Relaxed structures from a DFT study of O on an outer site of N in free-standing monolayer WSi2N4

They can include metastable forms and reference structures, such as a clean host or a free molecule. Learned potentials proposed many of the starting structures, and made any amorphous part.

A slab (N143OSi72W36, net moment 1 μB), relaxed in HSE06:
252
Lattice="17.3367 0 0 -8.6683 15.014 0 0 0 23" pbc="T T F"
N 1.444 0.834 7.946
N 4.334 0.834 7.934
N 7.225 0.833 7.927
N 10.116 0.833 7.927
N 13.006 0.834 7.935
N 15.895 0.834 7.944
N 0.001 3.333 7.945
N 2.889 3.337 7.934
N 5.781 3.338 7.925
N 8.672 3.337 7.923
N 11.562 3.337 7.928
N 14.451 3.335 7.938
N -1.444 5.836 7.941
N 1.444 5.836 7.938
N 4.334 5.841 7.927
N 7.226 5.842 7.923
N 10.117 5.841 7.926
N 13.005 5.839 7.933
N -2.89 8.341 7.939
N -0.002 8.339 7.938
N 2.888 8.341 7.933
N 5.779 8.345 7.927
N 8.67 8.345 7.928
N 11.559 8.344 7.933
N -4.337 10.846 7.941
N -1.448 10.843 7.938
N 1.443 10.843 7.935
N 4.334 10.845 7.933
N 7.225 10.847 7.935
N 10.114 10.848 7.938
N -5.781 13.349 7.945
N -2.892 13.347 7.938
N -0.001 13.345 7.933
N 2.89 13.345 7.933
N 5.781 13.347 7.938
N 8.67 13.349 7.944
Si 0.001 1.667 8.443
Si 2.891 1.669 8.429
Si 5.781 1.669 8.419
Si 8.671 1.668 8.418
Si 11.56 1.668 8.422
Si 14.449 1.668 8.433
Si -1.443 4.168 8.437
Si 1.446 4.169 8.434
Si 4.336 4.172 8.419
Si 7.227 4.173 8.415
Si 10.117 4.172 8.418
Si 13.005 4.171 8.426
Si -2.888 6.672 8.431
Si 0 6.671 8.433
Si 2.89 6.672 8.426
Si 5.78 6.675 8.418
Si 8.671 6.676 8.418
Si 11.56 6.675 8.424
Si -4.334 9.177 8.431
Si -1.446 9.175 8.432
Si 1.443 9.174 8.429
Si 4.334 9.176 8.424
Si 7.224 9.178 8.422
Si 10.115 9.178 8.426
Si -5.78 11.681 8.437
Si -2.891 11.679 8.433
Si -0.002 11.677 8.429
Si 2.888 11.677 8.427
Si 5.779 11.679 8.428
Si 8.669 11.68 8.433
Si -7.224 14.182 8.443
Si -4.335 14.182 8.434
Si -1.445 14.181 8.426
Si 1.445 14.179 8.424
Si 4.335 14.18 8.428
Si 7.224 14.18 8.436
N 7.231 4.175 10.147
N 0.001 1.665 10.179
N 2.892 1.67 10.162
N 5.786 1.669 10.152
N 8.672 1.668 10.151
N 11.559 1.668 10.155
N 14.451 1.668 10.167
N -1.441 4.163 10.172
N 1.446 4.165 10.168
N 4.338 4.176 10.152
N 10.119 4.174 10.151
N 13.008 4.172 10.159
N -2.887 6.671 10.165
N 0 6.668 10.167
N 2.888 6.671 10.16
N 5.781 6.677 10.151
N 8.674 6.677 10.151
N 11.563 6.676 10.157
N -4.334 9.179 10.165
N -1.446 9.174 10.165
N 1.442 9.173 10.162
N 4.332 9.174 10.158
N 7.224 9.177 10.155
N 10.117 9.179 10.159
N -5.783 11.685 10.172
N -2.894 11.681 10.167
N -0.004 11.677 10.162
N 2.886 11.676 10.161
N 5.777 11.677 10.162
N 8.67 11.681 10.167
N -7.226 14.183 10.178
N -4.338 14.183 10.168
N -1.447 14.18 10.16
N 1.443 14.179 10.158
N 4.332 14.179 10.162
N 7.222 14.179 10.171
W 2.891 0.007 11.414
W 5.78 0.004 11.404
W 8.668 0.002 11.398
W 11.554 0 11.4
W 14.442 -0.001 11.408
W -1.443 2.498 11.419
W 1.451 2.5 11.414
W 4.347 2.51 11.39
W 7.232 2.507 11.39
W 10.115 2.505 11.392
W 13 2.504 11.399
W -2.886 5.003 11.408
W 0.002 4.999 11.412
W 2.893 5.003 11.404
W 5.787 5.009 11.39
W 8.675 5.008 11.39
W 11.561 5.007 11.397
W -4.332 7.509 11.405
W -1.444 7.505 11.407
W 1.445 7.504 11.405
W 4.335 7.506 11.398
W 7.227 7.508 11.392
W 10.117 7.509 11.397
W -5.779 10.014 11.408
W -2.89 10.011 11.407
W -0.002 10.008 11.405
W 2.887 10.007 11.402
W 5.777 10.007 11.4
W 8.668 10.007 11.399
W -7.227 12.516 11.419
W -4.337 12.517 11.412
W -1.447 12.513 11.405
W 1.441 12.511 11.402
W 4.33 12.51 11.403
W 7.22 12.508 11.408
W 8.664 15.012 11.42
N 2.915 1.683 12.634
N 5.794 1.679 12.636
N 8.673 1.674 12.635
N 11.552 1.671 12.638
N 14.43 1.669 12.644
N 4.351 4.178 12.636
N 7.234 4.176 12.631
N 10.116 4.174 12.635
N 13.001 4.171 12.643
N -2.888 6.672 12.649
N 0.001 6.67 12.65
N 2.892 6.67 12.645
N 5.786 6.675 12.635
N 8.673 6.674 12.635
N 11.56 6.674 12.642
N -4.334 9.177 12.649
N -1.445 9.175 12.648
N 1.443 9.173 12.646
N 4.332 9.171 12.642
N 7.223 9.169 12.638
N 10.113 9.174 12.643
N -2.892 11.68 12.65
N -0.003 11.677 12.646
N 2.884 11.675 12.645
N 5.772 11.671 12.646
N 8.661 11.663 12.644
N -1.446 14.184 12.645
N 1.44 14.181 12.643
N 4.325 14.178 12.646
N 0.014 1.65 12.679
N -1.442 4.165 12.658
N 1.45 4.164 12.654
N -5.782 11.683 12.658
N -7.232 14.202 12.679
N -4.337 14.188 12.654
N 7.212 14.173 12.655
Si -0.09 1.629 14.406
Si 3.001 1.729 14.363
Si 5.826 1.683 14.369
Si 8.68 1.672 14.368
Si 11.541 1.668 14.371
Si 14.395 1.664 14.376
Si 1.456 4.149 14.389
Si -1.444 4.156 14.392
Si 4.369 4.202 14.369
Si 7.241 4.181 14.365
Si 10.118 4.175 14.368
Si 12.999 4.173 14.377
Si -2.888 6.669 14.383
Si 0.001 6.664 14.384
Si 2.888 6.666 14.379
Si 5.788 6.68 14.368
Si 8.674 6.675 14.368
Si 11.56 6.675 14.375
Si -4.336 9.179 14.383
Si -1.448 9.173 14.382
Si 1.438 9.169 14.38
Si 4.325 9.166 14.376
Si 7.215 9.161 14.371
Si 10.113 9.172 14.377
Si 8.639 11.635 14.375
Si -5.791 11.686 14.392
Si -2.897 11.683 14.384
Si -0.009 11.675 14.38
Si 2.876 11.67 14.378
Si 5.759 11.661 14.38
Si -7.301 14.126 14.406
Si -4.346 14.2 14.389
Si -1.451 14.182 14.38
Si 1.433 14.176 14.376
Si 4.31 14.171 14.38
Si 7.183 14.157 14.392
N 4.412 0.848 14.883
N 7.251 0.837 14.868
N 10.109 0.831 14.868
N 12.965 0.826 14.872
N 15.796 0.816 14.875
N 0.003 3.301 14.892
N 8.678 3.341 14.861
N 11.555 3.337 14.865
N 14.435 3.332 14.874
N 2.939 3.393 14.882
N 5.805 3.351 14.861
N -1.445 5.828 14.879
N 1.443 5.826 14.874
N 7.232 5.845 14.861
N 10.116 5.841 14.865
N 13.001 5.839 14.872
N 4.35 5.859 14.867
N -2.893 8.339 14.875
N -0.005 8.334 14.874
N 2.881 8.334 14.871
N 5.774 8.338 14.867
N 8.667 8.339 14.865
N 11.557 8.341 14.872
N -4.343 10.849 14.879
N -1.453 10.842 14.874
N 1.433 10.837 14.872
N 4.316 10.831 14.872
N 7.198 10.816 14.871
N 10.104 10.836 14.874
N -0.01 13.342 14.872
N 2.87 13.336 14.872
N 5.742 13.325 14.878
N 8.606 13.274 14.874
N -5.808 13.367 14.892
N -2.9 13.35 14.874
O 1.004 0.582 15.077

A slab (N143OSi72W36, charge -1), relaxed in r2SCAN+rVV10:
252
Lattice="17.354 0 0 -8.677 15.029 0 0 0 23" pbc="T T F"
N 1.442 0.837 7.798
N 4.333 0.834 7.8
N 7.224 0.834 7.8
N 10.12 0.835 7.794
N 13.017 0.836 7.798
N 15.91 0.837 7.804
N 0 3.336 7.805
N 2.888 3.337 7.801
N 5.778 3.335 7.801
N 8.669 3.336 7.791
N 11.564 3.337 7.785
N 14.461 3.338 7.792
N -1.445 5.84 7.789
N 1.446 5.839 7.798
N 4.335 5.838 7.799
N 7.224 5.839 7.79
N 10.117 5.841 7.781
N 13.013 5.842 7.779
N -2.889 8.347 7.776
N 0.003 8.346 7.788
N 2.892 8.346 7.793
N 5.781 8.345 7.79
N 8.672 8.345 7.781
N 11.568 8.347 7.775
N -4.334 10.852 7.774
N -1.442 10.853 7.785
N 1.449 10.854 7.792
N 4.339 10.853 7.792
N 7.227 10.851 7.783
N 10.122 10.852 7.777
N -5.784 13.358 7.781
N -2.891 13.358 7.787
N 0 13.36 7.794
N 2.894 13.361 7.795
N 5.786 13.361 7.795
N 8.673 13.358 7.781
Si 0.001 1.669 8.315
Si 2.888 1.669 8.306
Si 5.778 1.667 8.308
Si 8.671 1.668 8.296
Si 11.567 1.669 8.292
Si 14.464 1.67 8.301
Si -1.446 4.171 8.296
Si 1.445 4.171 8.308
Si 4.333 4.169 8.306
Si 7.223 4.17 8.296
Si 10.116 4.172 8.285
Si 13.012 4.172 8.282
Si -2.893 6.677 8.278
Si 0.001 6.676 8.292
Si 2.891 6.675 8.298
Si 5.78 6.675 8.294
Si 8.671 6.676 8.284
Si 11.565 6.677 8.276
Si -4.337 9.182 8.273
Si -1.444 9.182 8.283
Si 1.447 9.182 8.291
Si 4.338 9.182 8.292
Si 7.227 9.182 8.286
Si 10.12 9.182 8.277
Si -5.783 11.686 8.275
Si -2.891 11.688 8.284
Si 0.002 11.689 8.291
Si 2.894 11.689 8.293
Si 5.785 11.689 8.291
Si 8.675 11.687 8.279
Si -7.232 14.192 8.282
Si -4.339 14.191 8.292
Si -1.448 14.193 8.296
Si 1.446 14.194 8.294
Si 4.34 14.195 8.297
Si 7.233 14.195 8.297
N 0.002 1.671 10.049
N 2.883 1.672 10.035
N 5.773 1.666 10.038
N 8.669 1.668 10.026
N 11.567 1.669 10.022
N 14.469 1.674 10.032
N -1.449 4.168 10.026
N 1.442 4.169 10.037
N 4.33 4.165 10.036
N 7.22 4.168 10.026
N 10.113 4.17 10.015
N 13.008 4.171 10.012
N -2.894 6.679 10.007
N 0 6.679 10.022
N 2.89 6.677 10.028
N 5.778 6.677 10.024
N 8.666 6.675 10.015
N 11.561 6.675 10.005
N -4.336 9.179 10.003
N -1.443 9.183 10.014
N 1.449 9.185 10.022
N 4.339 9.186 10.023
N 7.226 9.184 10.017
N 10.117 9.178 10.006
N -5.775 11.678 10.003
N -2.887 11.686 10.015
N 0.004 11.689 10.021
N 2.897 11.692 10.024
N 5.788 11.694 10.022
N 8.671 11.685 10.008
N -7.235 14.189 10.006
N -4.329 14.188 10.02
N -1.447 14.193 10.026
N 1.448 14.195 10.025
N 4.344 14.198 10.027
N 7.237 14.202 10.028
W 10.127 12.508 11.244
W 8.676 -0.001 11.277
W 11.572 0.001 11.276
W 14.468 0.004 11.281
W -1.443 2.505 11.298
W 1.446 2.5 11.305
W 4.321 2.495 11.3
W 7.22 2.5 11.284
W 10.117 2.503 11.272
W 13.013 2.506 11.272
W -0.005 5.011 11.277
W 2.888 5.006 11.285
W 5.776 5.005 11.279
W 8.667 5.006 11.27
W 11.559 5.008 11.261
W 14.451 5.012 11.259
W -1.449 7.514 11.265
W 1.445 7.515 11.275
W 4.336 7.515 11.276
W 7.225 7.514 11.271
W 10.116 7.51 11.259
W 13.009 7.511 11.253
W -2.892 10.015 11.262
W 0.002 10.019 11.271
W 2.895 10.021 11.274
W 5.786 10.023 11.272
W 8.675 10.018 11.264
W 11.57 10.008 11.252
W -4.336 12.518 11.268
W -1.444 12.522 11.273
W 1.45 12.525 11.274
W 4.344 12.528 11.276
W 7.238 12.529 11.274
W -8.667 15.026 11.288
W -5.786 15.02 11.259
W -2.896 15.025 11.285
N 5.775 1.662 12.546
N 8.675 1.669 12.526
N 11.566 1.673 12.523
N 14.454 1.676 12.531
N -1.474 4.198 12.512
N 1.437 4.183 12.535
N 4.335 4.174 12.531
N 7.225 4.174 12.527
N 10.115 4.175 12.517
N 13.002 4.181 12.513
N -2.905 6.683 12.507
N -0.006 6.684 12.524
N 2.891 6.684 12.528
N 5.782 6.681 12.526
N 8.672 6.679 12.516
N 11.561 6.678 12.506
N -4.341 9.172 12.503
N -1.447 9.183 12.517
N 1.448 9.187 12.523
N 4.342 9.19 12.524
N 7.233 9.189 12.521
N 10.122 9.177 12.507
N -5.78 11.664 12.505
N -2.89 11.68 12.517
N 0.005 11.688 12.523
N 2.898 11.692 12.525
N 5.793 11.695 12.523
N 8.69 11.692 12.514
N -7.211 14.147 12.468
N -4.344 14.185 12.532
N -1.441 14.189 12.527
N 1.451 14.194 12.526
N 4.346 14.198 12.529
N 7.243 14.203 12.531
N 2.86 1.635 12.553
N 0.026 1.663 12.602
Si 12.992 4.187 14.246
Si -1.499 4.251 14.239
Si -2.91 6.702 14.239
Si 8.665 6.68 14.25
Si 11.555 6.681 14.239
Si -4.331 9.167 14.235
Si 10.118 9.18 14.241
Si -5.751 11.625 14.243
Si -6.993 14.233 14.195
Si 2.73 1.424 14.341
Si 5.756 1.662 14.291
Si 8.667 1.667 14.26
Si 11.561 1.674 14.256
Si 14.444 1.691 14.265
Si 4.297 4.134 14.273
Si 1.456 4.17 14.285
Si 7.211 4.17 14.262
Si 10.106 4.175 14.251
Si 0.003 6.689 14.259
Si 2.896 6.681 14.264
Si 5.775 6.676 14.261
Si -1.439 9.188 14.251
Si 1.457 9.19 14.258
Si 4.351 9.195 14.258
Si 7.241 9.204 14.255
Si -2.881 11.685 14.253
Si 0.012 11.692 14.257
Si 2.911 11.697 14.259
Si 5.815 11.713 14.259
Si 8.723 11.743 14.253
Si -4.345 14.19 14.286
Si -1.442 14.192 14.263
Si 1.458 14.196 14.26
Si 4.366 14.204 14.264
Si 7.302 14.232 14.269
Si -0.076 1.816 14.355
N 2.877 3.293 14.734
N 11.554 3.346 14.748
N 14.434 3.369 14.744
N -0.081 3.492 14.747
N 10.113 5.846 14.743
N -1.474 5.901 14.748
N 13.001 5.857 14.738
N 8.676 8.348 14.746
N 11.567 8.345 14.734
N -2.89 8.355 14.742
N -4.305 10.809 14.739
N 10.134 10.837 14.739
N -1.431 10.853 14.749
N 7.265 10.884 14.745
N -2.871 13.346 14.749
N 8.782 13.43 14.722
N 4.354 0.816 14.826
N 7.232 0.831 14.758
N 10.121 0.837 14.755
N 13.006 0.846 14.758
N 15.882 0.875 14.781
N 5.776 3.339 14.763
N 8.667 3.34 14.752
N 4.334 5.836 14.753
N 7.225 5.844 14.753
N 1.448 5.863 14.758
N 0.008 8.361 14.751
N 2.904 8.36 14.754
N 5.795 8.358 14.751
N 1.463 10.861 14.753
N 4.362 10.87 14.752
N -5.694 13.222 14.787
N 0.015 13.359 14.754
N 2.913 13.367 14.755
N 5.829 13.385 14.753
O 1.229 1.432 15.226

A slab (N143OSi72W36, charge -1), relaxed in r2SCAN+rVV10:
252
Lattice="17.354 0 0 -8.677 15.029 0 0 0 23" pbc="T T F"
N 1.451 0.832 7.497
N 4.34 0.835 7.514
N 7.231 0.835 7.518
N 10.122 0.835 7.519
N 13.013 0.835 7.518
N 15.902 0.832 7.5
N -0.001 3.347 7.5
N 2.892 3.342 7.52
N 5.783 3.341 7.523
N 8.674 3.341 7.522
N 11.567 3.341 7.52
N 14.46 3.341 7.518
N -1.447 5.847 7.518
N 1.446 5.846 7.522
N 4.337 5.845 7.526
N 7.228 5.846 7.525
N 10.12 5.847 7.522
N 13.013 5.846 7.52
N 0.001 8.35 7.522
N 2.893 8.349 7.526
N 5.784 8.35 7.528
N -2.893 8.351 7.519
N 8.675 8.351 7.525
N 11.567 8.351 7.522
N -4.338 10.854 7.518
N -1.445 10.854 7.519
N 1.448 10.854 7.523
N 4.339 10.854 7.526
N 7.23 10.855 7.527
N 10.121 10.855 7.523
N -5.783 13.358 7.514
N -2.89 13.358 7.515
N 0.001 13.358 7.519
N 2.892 13.358 7.521
N 5.783 13.358 7.522
N 8.675 13.359 7.52
Si -0.001 1.67 7.985
Si 2.89 1.669 8.017
Si 5.783 1.669 8.018
Si 8.676 1.67 8.019
Si 11.57 1.67 8.019
Si 14.463 1.67 8.022
Si -1.446 4.174 8.022
Si 1.443 4.174 8.024
Si 4.334 4.174 8.025
Si 7.228 4.175 8.023
Si 10.122 4.176 8.021
Si 13.016 4.175 8.02
Si -2.892 6.679 8.02
Si -0.001 6.678 8.022
Si 2.89 6.678 8.027
Si 5.782 6.68 8.027
Si 8.674 6.681 8.024
Si 11.568 6.681 8.021
Si -4.339 9.185 8.019
Si -1.446 9.184 8.02
Si 1.446 9.184 8.023
Si 4.338 9.185 8.027
Si 7.229 9.187 8.027
Si 10.121 9.187 8.023
Si -5.785 11.691 8.018
Si -2.892 11.689 8.017
Si 0.001 11.689 8.02
Si 2.893 11.69 8.023
Si 5.785 11.692 8.027
Si 8.675 11.693 8.025
Si -7.231 14.196 8.017
Si -4.338 14.194 8.013
Si -1.445 14.194 8.017
Si 1.447 14.194 8.02
Si 4.339 14.195 8.022
Si 7.23 14.197 8.024
N 0 1.67 9.704
N 2.894 1.667 9.744
N 5.785 1.671 9.749
N 8.676 1.671 9.75
N 11.569 1.671 9.75
N 14.462 1.668 9.748
N -1.444 4.175 9.748
N 13.012 4.177 9.75
N -2.894 6.68 9.75
N -5.785 11.689 9.749
N -2.89 11.687 9.749
N -7.228 14.195 9.744
N -4.333 14.191 9.744
N -1.443 14.193 9.749
N 1.441 4.175 9.752
N 4.335 4.175 9.756
N 7.227 4.177 9.755
N 10.119 4.178 9.752
N -0.001 6.679 9.753
N 2.89 6.676 9.758
N 5.781 6.68 9.759
N 8.672 6.682 9.755
N 11.565 6.682 9.752
N -4.339 9.185 9.75
N -1.446 9.184 9.751
N 1.446 9.184 9.755
N 4.338 9.185 9.758
N 7.229 9.187 9.759
N 10.119 9.187 9.755
N 0.002 11.688 9.751
N 2.893 11.69 9.755
N 5.787 11.694 9.758
N 8.675 11.692 9.757
N 1.447 14.194 9.751
N 4.338 14.195 9.753
N 7.228 14.199 9.752
W 0.001 0.033 10.993
W 2.895 -0.002 10.989
W 5.787 -0.001 10.998
W 8.678 0 11.001
W 11.571 0.002 11.003
W 14.465 0.005 11.005
W -1.419 2.489 10.996
W 1.418 2.488 10.993
W 4.335 2.504 11.001
W 7.23 2.505 11.001
W 10.123 2.506 11.001
W 13.018 2.507 11.001
W -0.003 5.005 11.005
W 2.884 5.002 11.012
W 5.778 5.009 11.009
W 8.673 5.011 11.005
W 11.568 5.011 11.002
W 14.461 5.006 11.001
W -4.34 7.514 11.001
W -1.447 7.512 11.003
W 1.444 7.512 11.006
W 4.334 7.513 11.009
W 7.227 7.517 11.009
W 10.12 7.517 11.005
W -5.785 10.02 11.001
W -2.892 10.018 11.001
W 0 10.018 11.004
W 2.892 10.02 11.007
W 5.784 10.024 11.009
W 8.675 10.026 11.009
W -7.232 12.528 11.001
W -4.337 12.523 10.998
W -1.444 12.523 11.001
W 1.447 12.525 11.004
W 4.34 12.528 11.006
W 7.233 12.536 11.012
N 0.006 1.666 12.177
N 2.879 1.657 12.245
N 11.567 1.674 12.25
N -7.226 14.212 12.245
N -4.334 14.191 12.246
N 5.788 1.668 12.25
N 8.677 1.671 12.251
N 14.473 1.671 12.253
N -1.441 4.164 12.253
N 1.424 4.152 12.27
N 4.33 4.167 12.261
N 7.228 4.174 12.256
N 10.12 4.176 12.253
N 13.013 4.176 12.252
N -2.897 6.68 12.25
N -0.003 6.679 12.255
N 2.889 6.677 12.258
N 5.78 6.679 12.26
N 8.674 6.682 12.257
N 11.566 6.682 12.253
N -4.339 9.184 12.251
N -1.447 9.183 12.253
N 1.445 9.184 12.256
N 4.337 9.186 12.258
N 7.229 9.189 12.26
N 10.122 9.188 12.256
N -5.782 11.687 12.25
N -2.891 11.688 12.251
N 0.001 11.689 12.254
N 2.892 11.691 12.256
N 5.785 11.694 12.258
N 8.68 11.701 12.261
N -1.444 14.193 12.251
N 1.447 14.195 12.253
N 4.338 14.197 12.254
N 7.239 14.225 12.27
Si 2.913 1.652 13.953
Si 5.795 1.667 13.981
Si 8.681 1.67 13.984
Si 11.572 1.672 13.982
Si 14.48 1.676 13.978
Si 1.395 4.122 14.007
Si -1.442 4.156 13.978
Si 4.318 4.159 13.994
Si 7.224 4.174 13.988
Si 10.12 4.176 13.985
Si 13.014 4.176 13.985
Si -2.893 6.676 13.982
Si -0.003 6.664 13.99
Si 2.879 6.665 13.99
Si 5.776 6.676 13.993
Si 8.672 6.682 13.989
Si 11.567 6.681 13.985
Si -4.336 9.181 13.984
Si -1.443 9.177 13.986
Si 1.447 9.178 13.989
Si 4.337 9.186 13.991
Si 7.23 9.194 13.993
Si 10.12 9.191 13.988
Si -5.777 11.682 13.981
Si -2.886 11.684 13.984
Si 0.005 11.686 13.986
Si 2.898 11.692 13.989
Si 5.791 11.709 13.99
Si 8.681 11.715 13.994
Si -7.205 14.185 13.953
Si -4.327 14.187 13.978
Si -1.438 14.192 13.984
Si 1.454 14.195 13.986
Si 4.351 14.204 13.99
Si 7.251 14.265 14.007
O 1.637 0.725 14.497
N 4.359 0.828 14.472
N 7.239 0.832 14.482
N 10.124 0.836 14.482
N 13.011 0.845 14.473
N 2.87 3.301 14.491
N 5.779 3.335 14.485
N 8.673 3.341 14.483
N 11.564 3.343 14.481
N 14.453 3.345 14.485
N -1.457 5.844 14.473
N 1.441 5.825 14.481
N 4.33 5.833 14.489
N 7.226 5.844 14.488
N 10.119 5.847 14.484
N 13.01 5.848 14.481
N -2.893 8.348 14.482
N 0.001 8.343 14.485
N 2.892 8.343 14.487
N 5.784 8.35 14.489
N 8.675 8.354 14.488
N 11.567 8.352 14.483
N -4.332 10.849 14.482
N -1.441 10.85 14.483
N 1.451 10.852 14.485
N 4.344 10.858 14.487
N 7.237 10.868 14.489
N 10.124 10.862 14.485
N -5.769 13.345 14.472
N -2.882 13.353 14.481
N 0.007 13.357 14.483
N 2.899 13.362 14.485
N 5.8 13.373 14.481
N 8.7 13.398 14.491
N 15.86 0.858 14.602
N -0.043 3.37 14.602
Si -0.223 1.799 15.503

A slab (N143OSi72W36, charge -1), relaxed in HSE06:
252
Lattice="17.3367 0 0 -8.6683 15.014 0 0 0 23" pbc="T T F"
N 1.441 0.837 7.807
N 4.33 0.834 7.81
N 7.217 0.834 7.809
N 10.11 0.834 7.803
N 13.004 0.836 7.807
N 15.895 0.837 7.813
N 0 3.333 7.814
N 2.886 3.334 7.811
N 5.772 3.332 7.81
N 8.661 3.333 7.8
N 11.553 3.335 7.794
N 14.447 3.335 7.801
N -1.443 5.834 7.798
N 1.445 5.834 7.807
N 4.331 5.833 7.808
N 7.217 5.833 7.799
N 10.107 5.835 7.79
N 13.001 5.836 7.788
N -2.886 8.339 7.785
N 0.003 8.338 7.797
N 2.89 8.338 7.802
N 5.776 8.337 7.799
N 8.664 8.338 7.79
N 11.557 8.339 7.784
N -4.329 10.842 7.783
N -1.44 10.843 7.795
N 1.448 10.843 7.801
N 4.335 10.843 7.801
N 7.22 10.841 7.791
N 10.112 10.842 7.785
N -5.777 13.345 7.79
N -2.888 13.345 7.797
N 0.001 13.347 7.803
N 2.892 13.348 7.804
N 5.781 13.348 7.805
N 8.665 13.345 7.79
Si 0.001 1.668 8.325
Si 2.886 1.668 8.316
Si 5.772 1.666 8.318
Si 8.663 1.667 8.305
Si 11.556 1.668 8.301
Si 14.45 1.669 8.31
Si -1.444 4.167 8.306
Si 1.444 4.167 8.318
Si 4.329 4.166 8.316
Si 7.216 4.166 8.305
Si 10.107 4.168 8.294
Si 13 4.169 8.292
Si -2.889 6.671 8.287
Si 0.001 6.67 8.301
Si 2.888 6.669 8.307
Si 5.774 6.669 8.303
Si 8.662 6.67 8.293
Si 11.554 6.671 8.285
Si -4.332 9.173 8.283
Si -1.442 9.174 8.293
Si 1.447 9.174 8.301
Si 4.334 9.174 8.301
Si 7.221 9.173 8.295
Si 10.111 9.173 8.286
Si -5.776 11.675 8.285
Si -2.887 11.676 8.294
Si 0.002 11.678 8.3
Si 2.892 11.678 8.302
Si 5.78 11.678 8.301
Si 8.667 11.676 8.288
Si -7.224 14.179 8.292
Si -4.334 14.178 8.302
Si -1.447 14.179 8.306
Si 1.445 14.18 8.304
Si 4.337 14.182 8.306
Si 7.227 14.181 8.307
N 2.881 1.671 10.045
N 5.767 1.665 10.048
N 8.661 1.667 10.035
N 11.556 1.668 10.031
N 14.455 1.673 10.041
N -1.446 4.164 10.035
N 1.442 4.165 10.047
N 4.326 4.161 10.045
N 7.214 4.164 10.035
N 10.103 4.166 10.024
N 12.995 4.167 10.021
N -2.891 6.673 10.016
N 0.001 6.672 10.03
N 2.888 6.671 10.037
N 5.773 6.67 10.033
N 8.658 6.669 10.023
N 11.55 6.668 10.014
N -4.331 9.17 10.012
N -1.441 9.175 10.023
N 1.448 9.176 10.031
N 4.335 9.177 10.032
N 7.219 9.175 10.025
N 10.108 9.169 10.014
N -5.768 11.667 10.012
N -2.884 11.675 10.024
N 0.005 11.678 10.03
N 2.894 11.681 10.033
N 5.783 11.682 10.031
N 8.663 11.673 10.016
N -7.227 14.175 10.015
N -4.324 14.174 10.03
N -1.445 14.18 10.036
N 1.448 14.181 10.034
N 4.341 14.184 10.036
N 7.231 14.188 10.037
N 0.003 1.67 10.058
W 10.118 12.496 11.243
W 8.668 -0.001 11.277
W 11.561 0.002 11.277
W 14.454 0.005 11.282
W -1.441 2.503 11.299
W 1.445 2.498 11.306
W 4.317 2.493 11.301
W 7.213 2.498 11.284
W 10.108 2.501 11.272
W 13 2.504 11.272
W -0.004 5.007 11.278
W 2.886 5.002 11.286
W 5.771 5.001 11.28
W 8.659 5.002 11.27
W 11.548 5.003 11.261
W 14.437 5.008 11.259
W -1.447 7.507 11.266
W 1.444 7.508 11.276
W 4.333 7.508 11.276
W 7.219 7.507 11.271
W 10.106 7.503 11.259
W 12.997 7.504 11.253
W -2.888 10.006 11.262
W 0.002 10.009 11.271
W 2.893 10.012 11.274
W 5.781 10.013 11.272
W 8.667 10.008 11.263
W 11.559 9.999 11.252
W -4.331 12.506 11.269
W -1.442 12.51 11.273
W 1.449 12.513 11.275
W 4.341 12.516 11.276
W 7.231 12.517 11.274
W -8.657 15.011 11.288
W -5.78 15.005 11.261
W -2.893 15.01 11.286
N 2.858 1.634 12.546
N 5.77 1.661 12.538
N 8.667 1.668 12.518
N 11.555 1.672 12.515
N 14.44 1.675 12.524
N -1.471 4.195 12.504
N 1.436 4.18 12.527
N 4.332 4.171 12.523
N 7.218 4.17 12.519
N 10.106 4.172 12.509
N 12.99 4.178 12.504
N -2.902 6.677 12.498
N -0.005 6.678 12.516
N 2.889 6.679 12.519
N 5.777 6.675 12.517
N 8.664 6.673 12.508
N 11.55 6.672 12.498
N -4.336 9.163 12.495
N -1.445 9.174 12.509
N 1.447 9.179 12.515
N 4.338 9.181 12.516
N 7.226 9.18 12.512
N 10.112 9.168 12.498
N -5.775 11.652 12.496
N -2.886 11.669 12.509
N 0.005 11.677 12.515
N 2.896 11.681 12.516
N 5.788 11.684 12.515
N 8.682 11.68 12.505
N -7.203 14.132 12.461
N -4.34 14.171 12.524
N -1.439 14.176 12.519
N 1.45 14.181 12.518
N 4.342 14.184 12.521
N 7.236 14.188 12.523
N 0.026 1.662 12.594
Si 11.55 1.673 14.248
Si -1.498 4.248 14.231
Si 10.097 4.172 14.242
Si 12.98 4.184 14.237
Si -2.907 6.696 14.231
Si 8.657 6.673 14.241
Si 11.544 6.675 14.23
Si -4.327 9.159 14.227
Si -1.437 9.179 14.242
Si 1.456 9.182 14.249
Si 4.347 9.187 14.249
Si 7.235 9.196 14.246
Si 10.109 9.172 14.232
Si -5.745 11.614 14.234
Si -2.878 11.673 14.245
Si 0.013 11.681 14.248
Si 2.908 11.686 14.25
Si 5.81 11.702 14.25
Si 8.715 11.732 14.244
Si -6.986 14.219 14.188
Si 2.727 1.429 14.335
Si 5.75 1.661 14.283
Si 8.658 1.666 14.252
Si 14.431 1.69 14.256
Si -0.074 1.818 14.348
Si 4.294 4.132 14.264
Si 1.455 4.167 14.276
Si 7.205 4.166 14.253
Si 0.003 6.683 14.251
Si 2.894 6.675 14.256
Si 5.77 6.671 14.252
Si -4.339 14.175 14.278
Si -1.439 14.179 14.254
Si 1.457 14.183 14.252
Si 4.362 14.19 14.255
Si 7.296 14.218 14.261
N 7.225 0.831 14.75
N 10.111 0.837 14.746
N 2.876 3.292 14.725
N 8.659 3.337 14.744
N 11.543 3.343 14.739
N 14.42 3.366 14.736
N -0.082 3.491 14.739
N 4.331 5.831 14.745
N 7.219 5.839 14.744
N 10.103 5.841 14.735
N -1.472 5.897 14.74
N 1.447 5.859 14.75
N 12.989 5.851 14.729
N -2.886 8.348 14.734
N 8.668 8.34 14.737
N 11.556 8.337 14.725
N 0.009 8.354 14.743
N 2.902 8.352 14.745
N 5.79 8.351 14.743
N -4.3 10.799 14.731
N -1.429 10.843 14.741
N 10.124 10.827 14.73
N 1.462 10.851 14.745
N 4.359 10.86 14.743
N 7.259 10.873 14.736
N -2.867 13.333 14.741
N 0.016 13.347 14.746
N 2.91 13.354 14.747
N 5.824 13.372 14.744
N 8.773 13.416 14.713
N 4.348 0.816 14.816
N 12.994 0.846 14.75
N 15.868 0.875 14.772
N 5.771 3.336 14.755
N -5.688 13.21 14.777
O 1.232 1.442 15.217
